Relaxed structures from a DFT study of Mn on W's site at the top of the slip by 1/2[11-1] on (112) in W (Im-3m)

They can include metastable forms and reference structures, such as a clean host or a free molecule. Learned potentials proposed many of the starting structures, and made any amorphous part.

A guest at one site (MnW101, net moment 3 μB), relaxed in r2SCAN with the slip held:
102
Lattice="0 -8.9631 0 8.2331 4.4815 0 0.6495 -2.2408 22.1807" pbc="T T T"
Mn 0.915 -6.723 0.547
W 3.66 -6.723 0.548
W 0.915 -2.241 0.548
W 3.662 -2.241 0.545
W 6.402 -2.24 0.548
W 6.4 2.241 0.551
W 1.827 -4.478 1.839
W 4.567 -4.483 1.84
W 7.328 -4.465 1.83
W 1.827 -0.004 1.84
W 4.567 0.001 1.84
W 7.328 -0.017 1.829
W 2.732 -6.722 3.112
W 2.746 -2.241 3.131
W 5.49 -2.241 3.129
W 8.235 -2.24 3.133
W 5.496 2.241 3.129
W 8.232 2.241 3.132
W 0.915 -8.963 4.422
W 0.915 -4.482 4.422
W 3.66 -4.483 4.425
W 6.403 -4.483 4.424
W 3.66 0.001 4.424
W 6.403 0.001 4.424
W 1.831 -6.722 5.719
W 4.571 -6.722 5.714
W 1.829 -2.241 5.716
W 4.575 -2.241 5.716
W 7.319 -2.241 5.716
W 7.318 2.241 5.718
W 2.745 -4.482 6.998
W 5.488 -4.48 6.999
W 8.233 -4.481 6.998
W 2.744 0 6.998
W 5.488 -0.001 6.999
W 8.233 -0.001 6.998
W 0.916 -6.723 8.297
W 3.66 -6.722 8.297
W 0.914 -2.241 8.298
W 3.657 -2.241 8.298
W 6.404 -2.241 8.299
W 6.404 2.241 8.298
W 1.829 -8.963 9.587
W 1.829 -4.482 9.588
W 4.574 -4.481 9.588
W 7.319 -4.482 9.589
W 4.575 -0.001 9.588
W 7.318 0.001 9.588
W 1.563 -6.722 11.098
W 4.308 -6.722 11.097
W 1.565 -2.241 11.098
W 4.309 -2.241 11.097
W 7.053 -2.24 11.098
W 7.054 2.24 11.098
W 2.479 -8.963 12.387
W 2.479 -4.481 12.387
W 5.224 -4.482 12.387
W 7.968 -4.482 12.388
W 5.223 0 12.389
W 7.968 0 12.388
W 0.649 -6.722 13.688
W 3.394 -6.722 13.687
W 6.138 -6.722 13.688
W 0.65 -2.241 13.688
W 3.394 -2.242 13.687
W 6.138 -2.24 13.688
W 1.565 -8.963 14.969
W 1.564 -4.482 14.968
W 4.308 -4.482 14.969
W 7.053 -4.481 14.969
W 4.308 0 14.969
W 7.053 0 14.969
W 2.479 -6.722 16.265
W 5.223 -6.723 16.264
W 2.479 -2.241 16.265
W 5.223 -2.24 16.264
W 7.968 -2.241 16.264
W 7.968 2.241 16.264
W 0.648 -8.963 17.557
W 3.393 -8.963 17.559
W 0.65 -4.481 17.56
W 3.394 -4.482 17.558
W 6.141 -4.482 17.562
W 6.137 0 17.559
W 1.564 -6.722 18.853
W 4.31 -6.721 18.851
W 7.052 -6.721 18.851
W 1.564 -2.241 18.854
W 4.31 -2.242 18.851
W 7.052 -2.242 18.851
W 2.476 -8.963 20.142
W 2.481 -4.482 20.144
W 5.216 -4.481 20.148
W 5.222 0 20.146
W 7.966 0 20.145
W 7.98 -4.481 20.164
W 0.652 -6.719 21.437
W 3.385 -6.739 21.446
W 6.145 -6.722 21.436
W 0.652 -2.244 21.437
W 3.384 -2.224 21.447
W 6.145 -2.242 21.436

A guest at one site (MnW101, net moment 3.1 μB), relaxed in r2SCAN with the slip held:
102
Lattice="0 -8.9631 0 8.2331 4.4815 0 0.6495 -2.2408 22.1807" pbc="T T T"
W 0.915 -6.722 0.551
W 3.659 -6.722 0.551
W 0.915 -2.241 0.551
W 3.659 -2.242 0.551
W 6.403 -2.24 0.55
W 6.404 2.241 0.551
W 1.829 -4.481 1.846
W 4.575 -4.481 1.846
W 7.318 -4.482 1.846
W 1.83 0 1.846
W 4.573 0 1.846
W 7.319 0 1.846
W 2.745 -6.722 3.142
W 2.744 -2.241 3.142
W 5.489 -2.239 3.141
W 8.233 -2.241 3.14
W 5.489 2.239 3.141
W 8.233 2.241 3.139
W 0.913 -8.963 4.435
W 0.915 -4.482 4.438
W 3.659 -4.482 4.434
W 6.405 -4.481 4.439
W 3.658 0 4.434
W 6.403 0 4.435
W 1.83 -6.721 5.734
W 4.574 -6.723 5.733
W 1.829 -2.242 5.734
W 4.574 -2.24 5.732
W 7.319 -2.242 5.73
W 7.318 2.243 5.73
W 2.747 -4.481 7.014
W 5.478 -4.481 7.011
W 8.245 -4.482 7.025
W 2.741 0 7.019
W 5.488 0 7.01
W 8.233 0 7.011
W 0.921 -6.717 8.32
W 3.646 -6.744 8.326
W 0.921 -2.246 8.32
W 3.645 -2.219 8.326
W 6.411 -2.244 8.306
W 6.411 2.243 8.305
Mn 1.842 -8.962 9.539
W 1.848 -4.482 9.592
W 4.582 -4.481 9.597
W 7.29 -4.482 9.594
W 4.601 0 9.591
W 7.281 0 9.596
W 1.552 -6.754 11.061
W 4.306 -6.705 11.106
W 4.309 -2.258 11.105
W 7.066 -2.252 11.094
W 1.552 -2.209 11.06
W 7.067 2.251 11.093
W 2.476 -8.964 12.337
W 2.477 -4.481 12.378
W 5.223 -4.482 12.391
W 7.964 -4.481 12.398
W 5.218 0 12.368
W 7.983 0.001 12.373
W 0.652 -6.724 13.673
W 3.391 -6.725 13.676
W 6.138 -6.727 13.682
W 0.652 -2.239 13.673
W 3.392 -2.238 13.676
W 6.138 -2.236 13.683
W 4.304 0 14.95
W 1.566 -8.963 14.954
W 1.565 -4.481 14.956
W 4.309 -4.482 14.962
W 7.054 -4.482 14.964
W 7.054 0 14.955
W 2.479 -6.722 16.254
W 5.223 -6.722 16.255
W 2.479 -2.241 16.253
W 5.223 -2.24 16.255
W 7.969 -2.24 16.256
W 7.968 2.24 16.257
W 0.651 -8.963 17.548
W 3.394 -8.963 17.548
W 0.65 -4.481 17.549
W 3.393 -4.481 17.549
W 6.138 0 17.548
W 6.138 -4.482 17.552
W 1.564 -6.723 18.845
W 4.308 -6.723 18.845
W 7.054 -6.722 18.845
W 1.564 -2.241 18.845
W 4.309 -2.24 18.845
W 7.053 -2.241 18.845
W 2.479 -8.962 20.139
W 2.479 -4.481 20.14
W 5.223 -4.482 20.139
W 7.968 -4.482 20.141
W 5.224 0 20.139
W 7.968 0 20.139
W 0.649 -6.722 21.435
W 3.394 -6.722 21.435
W 6.138 -6.723 21.435
W 0.65 -2.241 21.436
W 3.393 -2.24 21.436
W 6.138 -2.241 21.436

A guest at one site (MnW101, net moment 2.7 μB), relaxed in r2SCAN with the slip held:
102
Lattice="0 -8.9631 0 8.2331 4.4815 0 0.6495 -2.2408 22.1807" pbc="T T T"
W 0.916 -6.723 0.552
W 3.659 -6.722 0.55
W 0.914 -2.241 0.551
W 3.659 -2.24 0.551
W 6.402 -2.241 0.55
W 6.404 2.241 0.551
W 1.83 -4.482 1.846
W 4.574 -4.483 1.844
W 7.319 -4.481 1.844
W 1.83 0 1.846
W 4.573 0.002 1.845
W 7.318 0 1.844
W 2.742 -6.722 3.143
W 2.745 -2.241 3.139
W 5.493 -2.24 3.143
W 8.23 -2.241 3.137
W 5.488 2.241 3.14
W 8.234 2.241 3.142
W 0.914 -8.964 4.434
W 0.914 -4.48 4.434
W 3.661 -4.478 4.431
W 6.402 -4.48 4.433
W 3.661 -0.003 4.431
W 6.402 -0.001 4.433
W 1.829 -6.722 5.719
W 4.572 -6.722 5.729
W 1.829 -2.241 5.729
W 4.567 -2.241 5.728
W 7.335 -2.241 5.746
W 7.312 2.241 5.727
W 2.738 -4.5 7.009
W 5.493 -4.479 7.004
W 8.236 -4.481 7.013
W 2.737 0.019 7.01
W 5.493 -0.002 7.005
W 8.236 -0.001 7.012
Mn 0.914 -6.722 8.311
W 3.658 -6.722 8.308
W 0.918 -2.241 8.303
W 3.663 -2.241 8.305
W 6.396 -2.24 8.3
W 6.405 2.241 8.31
W 1.844 -8.97 9.59
W 1.843 -4.477 9.589
W 4.555 -4.474 9.593
W 7.324 -4.452 9.572
W 4.555 -0.006 9.592
W 7.322 -0.03 9.572
W 1.571 -6.723 11.057
W 4.304 -6.722 11.094
W 1.559 -2.241 11.1
W 4.312 -2.239 11.1
W 7.04 -2.24 11.109
W 7.067 2.239 11.078
W 2.477 -8.959 12.375
W 2.477 -4.486 12.373
W 5.225 -4.486 12.388
W 7.968 -4.482 12.38
W 5.224 0.005 12.388
W 7.969 0 12.381
W 0.651 -6.722 13.674
W 3.391 -6.722 13.676
W 6.14 -6.722 13.677
W 0.65 -2.241 13.681
W 3.393 -2.241 13.683
W 6.138 -2.24 13.686
W 1.563 -8.962 14.96
W 1.564 -4.483 14.961
W 4.309 -4.481 14.961
W 7.054 -4.482 14.963
W 4.308 0.001 14.961
W 7.053 0 14.964
W 2.479 -6.722 16.255
W 5.223 -6.722 16.256
W 2.479 -2.24 16.256
W 5.224 -2.242 16.258
W 7.968 -2.241 16.256
W 7.967 2.241 16.256
W 0.65 -8.963 17.551
W 3.394 -8.963 17.552
W 0.65 -4.482 17.551
W 3.394 -4.482 17.552
W 6.138 -4.482 17.552
W 6.138 0 17.552
W 1.564 -6.722 18.846
W 4.308 -6.722 18.846
W 7.053 -6.723 18.845
W 1.564 -2.241 18.846
W 4.309 -2.241 18.847
W 7.053 -2.24 18.847
W 2.478 -8.963 20.141
W 2.479 -4.482 20.141
W 5.223 -4.482 20.141
W 7.969 -4.481 20.142
W 5.224 0 20.142
W 7.968 0 20.141
W 0.649 -6.722 21.437
W 3.394 -6.722 21.435
W 6.139 -6.722 21.436
W 0.65 -2.241 21.436
W 3.394 -2.241 21.435
W 6.138 -2.241 21.436

A guest at one site (MnW101, net moment 2.7 μB), relaxed in r2SCAN with the slip held:
102
Lattice="0 -8.9631 0 8.2331 4.4815 0 0.6495 -2.2408 22.1807" pbc="T T T"
W 0.915 -6.722 0.551
W 3.659 -6.722 0.552
W 0.915 -2.241 0.551
W 3.659 -2.241 0.553
W 6.403 -2.24 0.552
W 6.403 2.24 0.551
W 1.829 -4.482 1.847
W 4.574 -4.482 1.845
W 7.321 -4.481 1.849
W 1.828 0 1.843
W 4.573 0 1.846
W 7.317 0 1.846
W 2.744 -6.723 3.14
W 2.744 -2.24 3.14
W 5.49 -2.242 3.137
W 8.232 -2.241 3.138
W 5.49 2.242 3.138
W 8.232 2.242 3.138
W 0.926 -8.963 4.449
W 0.911 -4.481 4.431
W 3.66 -4.481 4.43
W 6.396 -4.481 4.435
W 3.659 0 4.427
W 6.403 0 4.433
W 1.833 -6.72 5.725
W 4.566 -6.74 5.732
W 1.834 -2.242 5.726
W 4.566 -2.224 5.732
W 7.323 -2.244 5.725
W 7.322 2.243 5.725
W 2.747 -4.482 7.003
W 5.487 -4.481 7.005
W 8.233 -4.481 7
Mn 2.74 0.001 6.997
W 5.49 0 7.002
W 8.235 0 7.007
W 0.925 -6.74 8.287
W 3.655 -6.729 8.3
W 0.925 -2.224 8.288
W 3.655 -2.234 8.3
W 6.397 -2.239 8.303
W 6.398 2.24 8.303
W 1.829 -8.962 9.579
W 1.839 -4.482 9.587
W 4.579 -4.482 9.59
W 7.329 -4.48 9.588
W 4.541 -0.001 9.564
W 7.326 0 9.585
W 1.562 -6.73 11.089
W 4.312 -6.725 11.091
W 1.563 -2.234 11.09
W 4.315 -2.239 11.091
W 7.05 -2.242 11.098
W 7.05 2.243 11.097
W 2.479 -8.964 12.381
W 2.481 -4.482 12.378
W 5.223 -4.481 12.387
W 7.969 -4.482 12.387
W 5.221 0.001 12.379
W 7.969 0 12.381
W 0.65 -6.722 13.683
W 3.393 -6.723 13.681
W 6.138 -6.723 13.684
W 0.65 -2.242 13.682
W 3.394 -2.24 13.681
W 6.138 -2.24 13.684
W 1.564 -8.963 14.963
W 1.565 -4.481 14.962
W 4.309 -4.481 14.964
W 7.054 -4.482 14.964
W 4.308 0 14.963
W 7.053 0 14.962
W 2.479 -6.722 16.258
W 5.223 -6.722 16.258
W 2.479 -2.241 16.259
W 5.224 -2.24 16.259
W 7.968 -2.241 16.259
W 7.968 2.24 16.259
W 0.65 -8.963 17.553
W 3.394 -8.963 17.553
W 0.65 -4.482 17.552
W 3.394 -4.482 17.553
W 6.138 -4.482 17.554
W 6.138 0 17.553
W 1.565 -6.722 18.848
W 4.308 -6.722 18.848
W 7.053 -6.723 18.848
W 1.564 -2.241 18.848
W 4.308 -2.241 18.848
W 7.053 -2.241 18.848
W 2.479 -8.963 20.143
W 2.479 -4.481 20.143
W 5.224 -4.482 20.142
W 7.968 -4.481 20.143
W 5.223 0 20.142
W 7.968 0 20.143
W 0.65 -6.722 21.438
W 3.394 -6.722 21.438
W 6.138 -6.722 21.438
W 0.649 -2.241 21.438
W 3.394 -2.241 21.438
W 6.138 -2.241 21.438

A guest at one site (MnW101, net moment 3.1 μB), relaxed in r2SCAN with the slip held:
102
Lattice="0 -8.9631 0 8.2331 4.4815 0 0.6495 -2.2408 22.1807" pbc="T T T"
W 0.912 -6.726 0.546
W 3.652 -6.721 0.546
W 0.912 -2.238 0.546
W 3.652 -2.242 0.546
W 6.413 -2.224 0.536
W 6.413 2.224 0.536
W 1.817 -4.482 1.818
W 4.582 -4.482 1.834
W 7.317 -4.482 1.838
W 1.831 0 1.837
W 4.576 0 1.836
W 7.32 0 1.839
W 2.745 -6.721 3.131
W 2.745 -2.242 3.131
W 5.488 -2.243 3.131
W 8.233 -2.241 3.129
W 5.487 2.242 3.131
W 8.233 2.241 3.129
W 0.915 -8.963 4.422
W 0.916 -4.482 4.425
W 3.656 -4.481 4.42
W 6.403 -4.481 4.424
W 3.66 0 4.422
W 6.405 0 4.422
W 1.83 -6.722 5.719
W 4.574 -6.723 5.719
W 1.829 -2.241 5.719
W 4.574 -2.24 5.719
W 7.318 -2.241 5.718
W 7.318 2.241 5.718
W 2.745 -4.482 6.999
W 5.489 -4.482 6.999
W 8.233 -4.481 6.999
W 2.744 0 6.999
W 5.489 0 6.999
W 8.232 0 6.999
W 0.915 -6.722 8.299
W 3.659 -6.722 8.3
W 0.915 -2.241 8.299
W 3.659 -2.241 8.299
W 6.403 -2.241 8.301
W 6.403 2.242 8.301
W 1.83 -8.963 9.589
W 1.829 -4.482 9.589
W 4.572 -4.481 9.589
W 7.319 -4.482 9.589
W 4.574 -0.001 9.588
W 7.319 0 9.588
W 1.564 -6.722 11.1
W 4.308 -6.722 11.1
W 1.564 -2.241 11.099
W 4.31 -2.242 11.099
W 7.053 -2.241 11.099
W 7.052 2.241 11.099
W 2.479 -8.964 12.387
W 2.479 -4.481 12.388
W 5.224 -4.481 12.389
W 7.968 -4.482 12.389
W 5.223 0 12.388
W 7.968 0 12.389
W 0.65 -6.722 13.69
W 3.394 -6.722 13.689
W 6.139 -6.722 13.689
W 0.649 -2.241 13.689
W 3.393 -2.241 13.689
W 6.138 -2.241 13.69
W 1.564 -8.963 14.97
W 1.564 -4.482 14.97
W 4.309 -4.482 14.969
W 7.053 -4.481 14.97
W 4.309 0.001 14.969
W 7.053 0 14.969
W 2.478 -6.722 16.266
W 5.223 -6.722 16.266
W 2.479 -2.241 16.264
W 5.227 -2.241 16.268
W 7.966 -2.241 16.264
W 7.968 2.241 16.266
W 0.649 -8.963 17.559
W 3.395 -8.965 17.557
W 0.649 -4.482 17.559
W 3.395 -4.48 17.557
W 6.137 -4.48 17.557
W 6.137 -0.001 17.557
W 1.562 -6.722 18.849
W 4.307 -6.723 18.853
W 7.051 -6.722 18.851
W 1.566 -2.241 18.85
W 4.3 -2.241 18.854
W 7.065 -2.241 18.87
W 5.23 -4.481 20.142
W 7.971 -4.485 20.142
W 5.23 -0.001 20.142
W 7.97 0.003 20.142
W 2.469 -8.946 20.152
W 2.47 -4.498 20.152
Mn 0.649 -6.722 21.434
W 3.395 -6.722 21.435
W 6.135 -6.722 21.438
W 0.649 -2.241 21.434
W 3.397 -2.241 21.431
W 6.137 -2.241 21.434
